Relaxed point defects in LiCu3P4Y8O8 (P-3m1)

Each is one defect in a periodic cell, named by the atoms that it adds and removes. Nearby atoms may have rearranged, and its site needn't be the most stable one. Unless it was free, the lattice is the bulk crystal's, which may come from another functional.

Cu in place of one O atom (Cu19Li6O47P24Y48, charge -1), loosely relaxed in r2SCAN:
144
Lattice="11.6312 6.7153 0 0 13.4305 0 0 0 14.1028" pbc="T T T"
O 3.95 4.476 0.782
O 5.831 7.838 0.817
O 9.662 7.767 0.786
O 1.981 7.891 0.786
O 7.666 11.04 0.809
O 0.004 11.175 0.816
O 1.974 14.485 0.782
O 5.659 14.64 0.835
O 9.779 14.701 0.81
O 7.755 4.502 0.977
O 3.855 11.178 0.978
Y 5.905 12.4 1.349
Y 9.372 12.495 1.316
Y 7.72 15.547 1.35
Y 0 2.01 1.394
Y 3.814 2.273 1.359
Y 5.827 5.608 1.407
Y 2.136 5.708 1.394
Y 7.773 8.918 1.357
Y 0.041 8.953 1.357
Y 3.91 8.953 1.406
Y 1.933 12.294 1.408
Y 9.709 18.997 1.407
Cu 11.563 11.229 2.105
Li 3.905 11.205 3.181
Li 7.756 17.875 3.182
P 1.857 3.403 3.431
P 9.767 10.118 3.425
P 11.629 13.342 3.425
Cu 1.928 1.163 3.538
Cu 3.833 4.461 3.538
P 3.893 6.721 3.505
Cu 1.906 7.807 3.532
Cu 5.83 7.829 3.523
Cu 9.699 7.874 3.532
Cu 0.012 11.18 3.522
Cu 7.789 11.176 3.501
P 0.003 13.412 3.506
P 7.735 13.44 3.524
Cu 9.722 14.525 3.501
Cu 5.795 14.56 3.508
P 5.783 3.363 3.557
P 7.781 6.723 3.552
P 1.945 10.045 3.553
P 5.849 10.069 3.562
P 3.855 13.455 3.557
P 9.713 16.76 3.562
Li -0.001 4.476 4.312
Y 5.848 5.58 5.619
Y 7.737 8.949 5.621
Y 3.891 8.986 5.617
Y 1.967 12.29 5.619
Y 5.797 12.306 5.614
Y 3.896 15.657 5.625
Y 7.748 15.686 5.614
Y 11.626 15.684 5.621
Y 9.671 18.998 5.617
Y 2.016 5.641 5.679
Y 11.63 8.863 5.679
Y 9.606 12.361 5.666
O 0.004 4.474 6.14
O 3.881 4.476 6.2
O 1.939 7.838 6.194
O 5.819 7.832 6.196
O 9.689 7.831 6.194
O 0.003 11.188 6.197
O 3.881 11.193 6.187
O 7.751 11.188 6.203
O 1.941 14.545 6.201
O 5.81 14.552 6.204
O 9.693 14.553 6.203
O 7.755 17.902 6.187
O 0.001 2.226 7.893
O 1.948 5.6 7.893
O 5.816 5.597 7.88
O 9.691 5.6 7.878
O 3.872 8.952 7.878
O 7.747 8.954 7.885
O 1.937 12.309 7.88
O 5.818 12.31 7.878
O 9.686 12.315 7.887
O 3.883 15.665 7.89
O 7.754 15.666 7.879
O 11.627 15.672 7.885
Y 3.893 4.444 8.481
Y 5.828 7.848 8.464
Y 9.657 7.844 8.478
Y 1.911 7.859 8.478
Y 3.879 11.193 8.466
Y 7.743 11.168 8.483
Y 11.626 11.193 8.458
Y 1.975 14.55 8.481
Y 5.806 14.554 8.47
Y 9.706 14.57 8.483
Y 7.754 17.903 8.466
Y 11.625 17.888 8.464
Cu 0.007 2.237 10.541
P 1.942 3.354 10.528
P 5.817 3.372 10.527
Cu 1.943 5.589 10.541
Cu 5.827 5.607 10.54
Cu 9.687 5.596 10.542
P 0.002 6.7 10.523
P 7.756 6.729 10.529
Cu 3.874 8.958 10.542
P 1.927 10.062 10.529
P 5.806 10.079 10.528
P 9.706 10.077 10.524
Cu 1.934 12.294 10.54
P 3.864 13.419 10.528
P 9.681 16.791 10.529
P 3.878 6.718 10.585
Cu 5.804 12.314 10.568
Cu 9.698 12.307 10.574
P 7.749 13.432 10.591
Cu 7.745 15.677 10.567
P 11.628 20.141 10.585
Li 7.758 8.989 10.96
Li 11.601 15.647 10.962
Li 3.901 15.654 10.959
Y 3.9 4.504 12.644
Y 1.967 7.827 12.645
Y 9.712 7.812 12.645
Y 1.925 14.515 12.644
Y 0.037 4.454 12.699
Y 7.754 4.526 12.68
Y 5.801 7.833 12.66
Y 3.834 11.166 12.681
Y 7.733 11.343 12.705
Y 5.93 14.483 12.719
Y 9.55 14.49 12.706
Y 11.624 17.92 12.659
O 3.833 2.262 13.086
O 7.765 8.925 13.091
O 0.03 8.957 13.09
O 9.825 12.233 13.249
O 5.654 12.257 13.233
O 7.719 15.834 13.233
O 0.006 2.229 13.264
O 1.949 5.593 13.264
O 5.841 5.617 13.253
O 3.901 8.963 13.253
O 1.932 12.278 13.253
O 9.695 19 13.253

Cu in place of one O atom (Cu19Li6O47P24Y48, charge -3), relaxed in r2SCAN:
144
Lattice="11.6312 6.7153 0 0 13.4305 0 0 0 14.1028" pbc="T T T"
O 3.874 4.496 0.833
O 1.956 7.822 0.83
O 5.793 7.823 0.829
O 9.572 7.912 0.849
O 0.003 11.06 0.847
O 5.701 14.616 0.838
O 2.065 1.194 0.852
O 0.059 4.522 0.905
O 7.758 11.048 0.854
O 9.818 14.617 0.851
O 7.723 4.495 1.003
O 3.878 11.154 1.003
Y 11.629 8.748 1.336
Y 9.521 12.406 1.338
Y 3.892 2.28 1.368
Y 1.986 5.625 1.384
Y 5.801 5.605 1.429
Y 0.043 8.942 1.36
Y 3.876 8.936 1.428
Y 7.698 8.919 1.363
Y 1.823 12.383 1.379
Y 5.932 12.39 1.376
Y 7.756 15.527 1.375
Y 9.819 19.094 1.376
Li 11.578 11.156 2.695
Li 7.786 17.89 3.047
Li 3.878 11.226 3.054
Cu 1.935 1.168 3.518
Cu 3.836 4.462 3.537
P 3.892 6.722 3.526
Cu 1.903 7.804 3.541
Cu 9.692 7.873 3.521
Cu 0.01 11.172 3.528
Cu 7.787 11.171 3.513
P 0.003 13.412 3.512
P 7.742 13.438 3.509
Cu 9.734 14.519 3.513
Cu 5.805 14.567 3.536
P 1.853 3.408 3.641
P 5.799 3.376 3.554
P 0.004 6.61 3.646
P 7.774 6.722 3.554
Cu 5.826 7.839 3.557
P 1.948 10.043 3.555
P 5.831 10.083 3.558
P 3.862 13.456 3.563
P 9.708 16.756 3.569
P 9.766 10.113 3.663
Cu 11.627 11.194 4.925
Y 3.869 2.239 5.638
Y 5.876 5.593 5.641
Y 3.905 9.005 5.641
Y 7.765 8.96 5.64
Y 1.965 12.267 5.638
Y 5.761 12.316 5.639
Y 7.732 15.715 5.639
Y 11.627 15.661 5.639
Y 9.673 18.976 5.637
Y 0 1.955 5.666
Y 2.18 5.734 5.673
Y 9.444 12.452 5.666
O 3.968 4.473 6.249
O 5.828 7.84 6.212
O 9.646 7.757 6.248
O 1.98 7.913 6.249
O 0.005 11.178 6.214
O 3.876 11.195 6.218
O 5.805 14.559 6.212
O 7.759 17.906 6.218
O 7.662 11.191 6.252
O 1.984 14.473 6.251
O 9.649 14.625 6.254
O 0 2.245 7.877
O 3.87 2.236 7.906
O 1.934 5.593 7.881
O 5.84 5.615 7.913
O 3.904 8.965 7.912
O 7.762 8.958 7.906
O 1.932 12.282 7.915
O 5.792 12.332 7.912
O 9.698 12.307 7.878
O 7.725 15.679 7.912
O 11.626 15.666 7.907
O 9.699 19 7.911
Y 3.898 4.438 8.505
Y 9.658 7.836 8.509
Y 1.912 7.873 8.504
Y 5.846 7.854 8.485
Y 3.876 11.196 8.503
Y 7.736 11.163 8.51
Y 11.627 11.192 8.464
Y 1.974 14.546 8.51
Y 5.789 14.564 8.489
Y 9.706 14.584 8.511
Y 7.758 17.906 8.503
Y 11.627 17.879 8.49
P 1.946 3.359 10.525
P 5.8 3.364 10.547
Cu 1.937 5.598 10.537
P 0.001 6.725 10.528
P 7.755 6.727 10.549
P 1.933 10.061 10.549
P 5.826 10.07 10.548
P 9.702 10.081 10.52
P 3.867 13.422 10.546
P 9.679 16.788 10.542
Cu 0.008 2.248 10.571
Cu 5.826 5.601 10.553
Cu 9.685 5.592 10.585
P 3.879 6.719 10.584
P 11.629 6.715 10.606
Cu 3.885 8.96 10.556
Cu 1.939 12.294 10.58
Cu 5.806 12.308 10.583
Cu 9.704 12.314 10.571
P 7.75 13.432 10.602
Cu 7.738 15.679 10.585
Li 7.785 8.972 11.069
Li 3.874 15.639 11.066
Li 11.602 15.684 11.074
Y 0.041 4.504 12.705
Y 3.887 4.505 12.667
Y 7.715 4.5 12.733
Y 1.967 7.829 12.664
Y 5.788 7.818 12.675
Y 9.812 7.766 12.723
Y 3.875 11.148 12.729
Y 7.752 11.332 12.726
Y 1.824 14.47 12.726
Y 5.934 14.475 12.729
Y 9.564 14.488 12.725
Y 11.629 18.055 12.735
O 3.876 2.279 13.104
O 0.033 8.937 13.105
O 7.716 8.933 13.105
O 0 2.364 13.239
O 1.978 5.617 13.248
O 9.793 12.248 13.237
O 9.579 5.532 13.264
O 5.8 5.606 13.281
O 3.878 8.938 13.279
O 2.053 12.245 13.267
O 5.699 12.245 13.263
O 7.752 15.8 13.262

Cu in place of one O atom (Cu19Li6O47P24Y48, charge -2, atomic moments summing to 0.6 μB), relaxed in r2SCAN:
144
Lattice="11.6312 6.7153 0 0 13.4305 0 0 0 14.1028" pbc="T T T"
O 3.871 4.489 0.831
O 1.948 7.829 0.828
O 5.803 7.827 0.827
O 9.562 7.912 0.847
O 0.006 11.049 0.845
O 7.759 11.094 0.842
O 5.741 14.593 0.83
O 9.778 14.593 0.84
O 2.07 1.199 0.851
O 0.022 4.542 0.909
O 7.722 4.467 1.004
O 3.902 11.167 1.004
Y 11.627 8.743 1.335
Y 3.908 2.271 1.371
Y 1.986 5.629 1.384
Y 5.801 5.605 1.43
Y 0.027 8.933 1.37
Y 3.878 8.937 1.429
Y 7.699 8.937 1.371
Y 1.821 12.384 1.38
Y 5.891 12.364 1.401
Y 9.572 12.379 1.36
Y 7.757 15.577 1.4
Y 9.82 19.092 1.377
Li 11.602 11.14 2.707
Li 3.866 11.22 3.078
Li 7.785 17.903 3.072
Cu 1.935 1.166 3.513
P 5.8 3.374 3.548
Cu 3.838 4.462 3.533
P 3.892 6.722 3.518
P 7.774 6.729 3.547
Cu 1.902 7.802 3.537
Cu 9.694 7.875 3.517
P 1.942 10.04 3.548
Cu 0.007 11.172 3.526
Cu 7.788 11.174 3.522
P 0.003 13.411 3.508
P 7.744 13.437 3.511
Cu 9.732 14.516 3.522
Cu 5.808 14.565 3.546
P 1.858 3.406 3.641
P 0.003 6.608 3.638
Cu 5.824 7.841 3.555
P 5.833 10.086 3.55
P 3.864 13.457 3.556
P 9.706 16.753 3.558
P 9.767 10.114 3.655
Cu 11.628 11.195 4.929
Y 3.867 2.241 5.639
Y 5.875 5.594 5.641
Y 3.905 9.004 5.642
Y 7.765 8.958 5.641
Y 1.963 12.267 5.639
Y 5.76 12.314 5.641
Y 7.731 15.716 5.642
Y 11.629 15.661 5.64
Y 9.674 18.978 5.637
Y 0 1.956 5.665
Y 2.179 5.733 5.672
Y 9.447 12.451 5.669
O 3.969 4.475 6.247
O 5.827 7.84 6.209
O 9.647 7.757 6.247
O 1.981 7.913 6.246
O 0.004 11.178 6.212
O 3.875 11.195 6.214
O 7.662 11.191 6.248
O 1.984 14.472 6.249
O 5.804 14.559 6.209
O 9.649 14.627 6.25
O 7.759 17.907 6.214
O 0 2.247 7.878
O 3.867 2.237 7.909
O 1.936 5.595 7.882
O 5.839 5.615 7.915
O 3.904 8.965 7.914
O 7.763 8.955 7.908
O 1.934 12.282 7.915
O 5.793 12.333 7.915
O 9.694 12.309 7.883
O 7.725 15.678 7.915
O 11.628 15.668 7.909
O 9.699 18.998 7.912
Y 3.897 4.44 8.503
Y 9.66 7.832 8.507
Y 1.915 7.873 8.502
Y 5.846 7.852 8.483
Y 3.876 11.195 8.501
Y 7.734 11.159 8.506
Y 11.628 11.193 8.458
Y 1.969 14.546 8.508
Y 5.785 14.567 8.486
Y 9.709 14.586 8.507
Y 7.757 17.907 8.501
Y 11.629 17.883 8.489
P 1.937 3.365 10.531
Cu 1.935 5.602 10.54
P 9.699 10.083 10.53
P 11.63 13.442 10.535
Cu 0.003 2.248 10.574
P 5.799 3.361 10.556
Cu 5.823 5.597 10.558
P 3.878 6.718 10.594
P 7.755 6.717 10.556
P 11.629 6.715 10.609
Cu 3.889 8.959 10.559
P 1.941 10.066 10.555
P 5.828 10.071 10.556
Cu 1.94 12.298 10.583
Cu 5.809 12.31 10.573
Cu 9.701 12.316 10.557
P 3.869 13.423 10.557
P 7.749 13.433 10.607
Cu 7.738 15.676 10.575
P 9.679 16.785 10.552
Cu 9.687 19.019 10.588
Li 7.784 8.954 11.043
Li 3.859 15.648 11.043
Li 11.618 15.694 11.047
Y 0.019 4.515 12.7
Y 3.884 4.508 12.668
Y 7.716 4.476 12.728
Y 1.969 7.83 12.665
Y 5.787 7.816 12.676
Y 9.813 7.761 12.723
Y 3.895 11.161 12.723
Y -0.001 11.342 12.734
Y 7.752 11.271 12.701
Y 1.819 14.47 12.726
Y 5.883 14.505 12.705
Y 9.617 14.519 12.699
O 3.896 2.269 13.103
O 0.015 8.925 13.103
O 7.716 8.955 13.103
O 11.629 9.089 13.243
O 9.741 12.281 13.245
O 9.569 5.525 13.267
O 1.965 5.613 13.254
O 5.809 5.599 13.285
O 3.878 8.95 13.283
O 2.062 12.239 13.271
O 5.753 12.271 13.274
O 7.754 15.741 13.274

Cu in place of one P atom (Cu19Li6O48P23Y48, charge -2, atomic moments summing to 1.3 μB), loosely relaxed in r2SCAN:
144
Lattice="11.6312 6.7153 0 0 13.4305 0 0 0 14.1028" pbc="T T T"
O 3.892 4.466 0.817
O 1.924 7.824 0.815
O 5.815 7.852 0.819
O 9.606 7.887 0.806
O 0.01 11.105 0.812
O 7.74 11.186 0.819
O 9.71 14.543 0.818
O 2.016 14.586 0.814
O 5.817 14.57 0.815
O 0.001 4.495 0.976
O 7.739 4.468 0.976
O 3.892 11.184 0.973
Y 1.966 5.591 1.432
Y 5.809 5.621 1.439
Y 0.004 8.936 1.402
Y 3.861 8.93 1.436
Y 7.737 8.965 1.406
Y 5.829 12.339 1.434
Y 9.669 12.306 1.439
Y 3.895 15.676 1.402
Y 7.773 15.65 1.433
Y 9.782 5.658 1.517
Y 11.622 8.851 1.514
Y 1.87 12.35 1.494
Li 0.001 4.473 3.226
Li 7.76 4.48 3.227
Li 3.885 11.189 3.221
P 1.96 3.356 3.537
P 5.813 3.357 3.545
Cu 3.889 4.477 3.542
P 0.001 6.72 3.546
P 3.873 6.704 3.499
P 7.72 6.733 3.539
Cu 11.626 6.719 3.508
Cu 1.94 7.803 3.543
Cu 5.79 7.84 3.544
Cu 9.637 7.873 3.539
P 1.961 10.023 3.539
P 5.825 10.069 3.546
P 9.659 10.101 3.539
Cu 0.034 11.111 3.537
Cu 7.735 11.217 3.545
P 3.929 13.439 3.539
P 7.759 13.444 3.499
Cu 9.699 14.542 3.542
Cu 2.027 14.567 3.538
Cu 5.841 14.568 3.543
P 9.707 16.774 3.537
Y 1.925 5.571 5.631
Y 5.848 5.595 5.624
Y 9.734 5.63 5.551
Y 0.005 8.939 5.642
Y 11.621 8.906 5.553
Y 3.865 8.979 5.628
Y 7.74 8.964 5.64
Y 1.914 12.325 5.57
Y 5.789 12.311 5.628
Y 9.711 12.286 5.624
Y 3.892 15.674 5.642
Y 7.77 15.696 5.63
O 0.002 4.479 6.188
O 3.887 4.482 6.218
O 7.754 4.476 6.187
O 1.94 7.819 6.221
O 5.803 7.839 6.217
O 9.632 7.871 6.234
O 0.008 11.138 6.227
O 3.879 11.192 6.194
O 7.744 11.203 6.217
O 9.694 14.54 6.218
O 1.987 14.571 6.225
O 5.83 14.557 6.22
O 3.896 2.25 7.932
O 1.943 5.583 7.905
O 5.826 5.607 7.904
O 9.711 5.609 7.885
O 0.001 8.931 7.932
O 11.629 8.933 7.886
O 3.862 8.957 7.905
O 7.727 8.97 7.934
O 1.925 12.32 7.896
O 5.806 12.324 7.905
O 9.689 12.299 7.904
O 7.768 15.674 7.905
Y 1.948 1.127 8.46
Y -0.001 4.452 8.453
Y 3.887 4.466 8.476
Y 7.777 4.492 8.452
Y 1.923 7.832 8.479
Y 5.819 7.849 8.475
Y 9.676 7.844 8.462
Y 3.858 11.204 8.461
Y 7.744 11.183 8.476
Y 9.708 14.548 8.476
Y 5.811 14.565 8.479
Y 11.63 17.895 8.461
P 1.926 3.359 10.572
P 5.832 3.371 10.572
Cu 1.937 5.589 10.572
Cu 5.825 5.599 10.571
Cu 9.694 5.6 10.575
P 3.875 6.716 10.609
P 7.755 6.708 10.573
P 11.629 6.717 10.615
Cu 3.869 8.959 10.571
Cu 11.629 8.952 10.575
P 1.942 10.083 10.573
P 5.795 10.085 10.572
P 9.7 10.076 10.573
Cu 1.937 12.313 10.574
Cu 5.809 12.317 10.571
Cu 9.695 12.303 10.571
P 3.87 13.423 10.574
P 7.753 13.433 10.609
P 11.628 13.41 10.571
Cu 7.76 15.677 10.571
P 9.686 16.799 10.572
Li 3.879 2.242 10.857
Li -0.001 8.951 10.861
Li 7.749 8.957 10.858
Y 1.918 1.11 12.699
Y 3.888 4.506 12.677
Y 7.778 4.493 12.738
Y 1.957 7.813 12.674
Y 5.785 7.83 12.679
Y 9.707 7.826 12.698
Y 3.857 11.204 12.728
Y 7.743 11.222 12.678
Y 11.63 11.165 12.736
Y 5.844 14.547 12.674
Y 9.672 14.527 12.678
Y 11.629 17.931 12.699
O 3.901 2.254 13.126
O -0.001 8.926 13.124
O 7.724 8.972 13.123
O 1.929 5.573 13.278
O 5.84 5.6 13.28
O 9.696 5.601 13.307
O 11.629 8.95 13.305
O 3.861 8.973 13.28
O 1.939 12.311 13.295
O 5.791 12.316 13.28
O 9.702 12.289 13.28
O 7.77 15.69 13.279

Cu in place of one P atom (Cu19Li6O48P23Y48, charge -4), loosely relaxed in r2SCAN:
144
Lattice="11.6312 6.7153 0 0 13.4305 0 0 0 14.1028" pbc="T T T"
O 2.08 1.208 0.807
O 3.905 4.478 0.808
O 1.925 7.811 0.808
O 5.808 7.859 0.809
O 9.552 7.916 0.806
O 7.73 11.186 0.808
O 9.708 14.529 0.808
O 5.828 14.575 0.807
O 11.626 17.743 0.807
O 0.001 4.536 0.968
O 3.938 11.159 0.969
O 7.705 17.877 0.967
Y 3.917 2.262 1.404
Y 1.972 5.583 1.438
Y 5.814 5.63 1.44
Y 0.002 8.91 1.404
Y 3.851 8.933 1.438
Y 7.72 8.973 1.406
Y 5.823 12.348 1.438
Y 9.662 12.299 1.44
Y 7.781 15.646 1.438
Y 0.004 2.059 1.529
Y 9.848 5.686 1.528
Y 1.78 12.404 1.536
Li 0.003 4.46 3.181
Li 3.863 11.203 3.174
Li 7.77 17.915 3.18
Cu 2.016 1.168 3.533
P 1.986 3.397 3.539
Cu 3.916 4.498 3.544
P 3.884 6.717 3.489
P 7.71 6.731 3.537
Cu 1.941 7.797 3.547
Cu 5.789 7.855 3.546
Cu 9.62 7.877 3.539
P 1.948 10.019 3.533
P 9.658 10.106 3.535
Cu 7.724 11.207 3.546
Cu 0.007 13.429 3.499
P 7.759 13.427 3.49
P 3.931 13.454 3.532
Cu 9.695 14.507 3.544
Cu 5.851 14.568 3.546
P 9.683 16.731 3.537
Cu 11.628 17.819 3.535
P 0.007 6.703 3.555
P 5.806 10.08 3.557
P 5.83 16.791 3.555
Y 0.003 2.15 5.51
Y 1.858 12.361 5.504
Y 9.771 19.07 5.51
Y 3.897 2.251 5.633
Y 1.923 5.557 5.615
Y 5.861 5.599 5.615
Y 0 8.932 5.634
Y 3.852 8.993 5.615
Y 7.737 8.965 5.635
Y 5.771 12.316 5.614
Y 9.714 12.272 5.615
Y 7.78 15.704 5.616
O 2.018 1.167 6.234
O 0.002 4.489 6.192
O 3.9 4.489 6.219
O 1.94 7.812 6.216
O 5.796 7.845 6.216
O 9.61 7.882 6.234
O 3.887 11.187 6.19
O 7.736 11.205 6.216
O 9.694 14.526 6.218
O 5.837 14.561 6.216
O 11.63 17.816 6.234
O 7.745 17.901 6.193
O -0.001 2.206 7.88
O 3.913 2.259 7.932
O 1.946 5.58 7.903
O 5.83 5.613 7.904
O 9.721 5.614 7.88
O 0.001 8.913 7.932
O 3.858 8.96 7.902
O 7.716 8.977 7.933
O 1.911 12.328 7.881
O 5.802 12.326 7.902
O 9.686 12.292 7.904
O 7.773 15.672 7.904
Y 1.952 1.128 8.447
Y 0 4.437 8.439
Y 7.789 4.497 8.439
Y 9.677 7.844 8.447
Y 0 11.176 8.447
Y 3.842 11.213 8.437
Y 3.89 4.468 8.47
Y 1.925 7.83 8.469
Y 5.817 7.85 8.468
Y 7.742 11.184 8.467
Y 9.707 14.545 8.469
Y 5.813 14.566 8.468
Cu 0 2.236 10.579
P 1.929 3.357 10.561
P 5.834 3.371 10.564
Cu 1.937 5.587 10.564
Cu 5.829 5.6 10.563
Cu 9.696 5.599 10.58
P 3.876 6.717 10.601
P 7.759 6.709 10.562
P 11.63 6.716 10.624
Cu 3.867 8.963 10.565
P 1.94 10.084 10.564
P 5.795 10.085 10.565
P 9.701 10.073 10.563
Cu 1.937 12.313 10.576
Cu 5.804 12.317 10.565
Cu 9.697 12.299 10.563
P 3.868 13.425 10.566
P 7.753 13.431 10.6
P 11.629 13.409 10.563
Cu 7.762 15.677 10.564
P 9.689 16.797 10.562
Li 3.877 2.239 10.885
Li 0 8.954 10.886
Li 7.754 8.955 10.88
Y 1.903 1.101 12.727
Y 3.892 4.509 12.673
Y 1.957 7.808 12.672
Y 5.783 7.834 12.675
Y 9.723 7.816 12.723
Y 0.002 11.232 12.726
Y 7.738 11.224 12.674
Y 5.852 14.549 12.672
Y 9.672 14.52 12.674
Y 0.002 4.453 12.754
Y 7.776 4.492 12.754
Y 3.854 11.205 12.754
O 3.925 2.266 13.104
O -0.001 8.9 13.103
O 7.71 8.982 13.102
O 1.942 5.571 13.27
O 5.838 5.613 13.27
O 9.677 5.588 13.302
O 3.853 8.964 13.27
O 11.627 8.975 13.302
O 1.958 12.302 13.309
O 5.794 12.328 13.27
O 9.691 12.283 13.27
O 7.781 15.683 13.27

Cu in place of one P atom (Cu19Li6O48P23Y48, charge -3, atomic moments summing to 0.7 μB), loosely relaxed in r2SCAN:
144
Lattice="11.6312 6.7153 0 0 13.4305 0 0 0 14.1028" pbc="T T T"
O 3.899 4.476 0.815
O 1.928 7.815 0.812
O 5.805 7.855 0.817
O 9.548 7.92 0.808
O 0.011 11.034 0.813
O 7.732 11.193 0.816
O 9.706 14.532 0.815
O 2.078 14.62 0.815
O 5.827 14.57 0.812
O 0.002 4.523 0.969
O 7.715 4.453 0.969
O 3.911 11.174 0.968
Y 1.968 5.586 1.431
Y 5.813 5.626 1.438
Y 0.004 8.909 1.401
Y 3.855 8.934 1.435
Y 7.716 8.977 1.408
Y 5.823 12.342 1.433
Y 9.667 12.3 1.438
Y 3.918 15.69 1.401
Y 7.778 15.651 1.432
Y 9.849 5.694 1.489
Y 11.624 8.774 1.487
Y 1.805 12.388 1.468
Li 0.001 4.453 3.198
Li 7.777 4.49 3.199
Li 3.867 11.199 3.196
P 1.965 3.358 3.542
Cu 3.896 4.478 3.546
P 3.873 6.705 3.501
P 7.716 6.736 3.542
Cu 11.626 6.719 3.522
Cu 1.936 7.797 3.548
Cu 5.786 7.847 3.548
Cu 9.632 7.875 3.541
P 1.959 10.019 3.543
P 9.655 10.102 3.542
Cu 0.033 11.106 3.538
Cu 7.728 11.217 3.549
P 3.931 13.442 3.543
P 7.759 13.444 3.5
Cu 9.702 14.535 3.545
Cu 2.031 14.57 3.539
Cu 5.845 14.574 3.548
P 9.708 16.769 3.541
P 5.826 3.365 3.554
P 0.001 6.704 3.554
P 5.811 10.078 3.554
Y 9.758 5.644 5.549
Y 1.924 5.563 5.631
Y 5.857 5.598 5.623
Y 0.005 8.934 5.644
Y 11.622 8.879 5.552
Y 3.858 8.984 5.627
Y 7.735 8.966 5.641
Y 1.892 12.337 5.572
Y 5.781 12.314 5.628
Y 9.712 12.277 5.623
Y 3.897 15.677 5.644
Y 7.777 15.701 5.629
O 0.002 4.484 6.196
O 3.894 4.484 6.222
O 7.75 4.473 6.195
O 1.94 7.813 6.225
O 5.797 7.843 6.22
O 9.613 7.882 6.246
O 0.009 11.116 6.24
O 3.882 11.191 6.201
O 7.738 11.206 6.221
O 9.695 14.534 6.222
O 2.008 14.582 6.239
O 5.835 14.561 6.225
O 3.907 2.256 7.937
O 1.942 5.582 7.907
O 5.827 5.607 7.905
O 9.717 5.613 7.886
O 0.001 8.919 7.937
O 11.629 8.926 7.888
O 3.863 8.96 7.907
O 7.716 8.977 7.938
O 1.919 12.323 7.9
O 5.805 12.322 7.907
O 9.69 12.298 7.905
O 7.768 15.674 7.906
Y 1.952 1.13 8.465
Y 3.885 4.468 8.478
Y 7.784 4.496 8.451
Y 1.926 7.833 8.481
Y 5.818 7.846 8.476
Y 9.672 7.847 8.465
Y 3.852 11.207 8.46
Y 7.746 11.185 8.477
Y 11.63 11.159 8.453
Y 9.705 14.549 8.478
Y 5.812 14.563 8.48
Y 11.629 17.891 8.466
P 1.926 3.36 10.568
P 5.829 3.369 10.566
Cu 1.936 5.59 10.57
Cu 5.825 5.598 10.569
Cu 9.693 5.599 10.58
P 3.876 6.716 10.605
P 7.755 6.707 10.568
P 11.628 6.718 10.612
Cu 3.87 8.96 10.57
Cu 11.629 8.954 10.58
P 1.942 10.083 10.57
P 5.798 10.084 10.567
P 9.7 10.077 10.569
Cu 1.937 12.313 10.578
Cu 5.808 12.316 10.57
Cu 9.697 12.304 10.569
P 3.87 13.423 10.571
P 7.753 13.432 10.605
P 11.628 13.414 10.565
Cu 7.759 15.677 10.569
P 9.685 16.798 10.568
Li 3.873 2.238 10.87
Li 7.755 8.954 10.869
Li 11.63 15.673 10.873
Y 1.887 1.093 12.724
Y 3.888 4.505 12.675
Y 7.762 4.483 12.745
Y 1.956 7.813 12.671
Y 5.787 7.832 12.677
Y 9.736 7.81 12.723
Y 3.872 11.196 12.733
Y 7.743 11.219 12.676
Y 11.63 11.184 12.743
Y 5.843 14.546 12.672
Y 9.673 14.527 12.675
Y 11.628 17.965 12.723
O 3.911 2.26 13.115
O -0.001 8.913 13.113
O 7.714 8.977 13.113
O 1.939 5.577 13.274
O 5.833 5.608 13.275
O 9.654 5.577 13.294
O 3.86 8.965 13.276
O 11.629 8.999 13.293
O 1.98 12.288 13.283
O 5.798 12.322 13.275
O 9.691 12.292 13.275
O 7.772 15.679 13.274
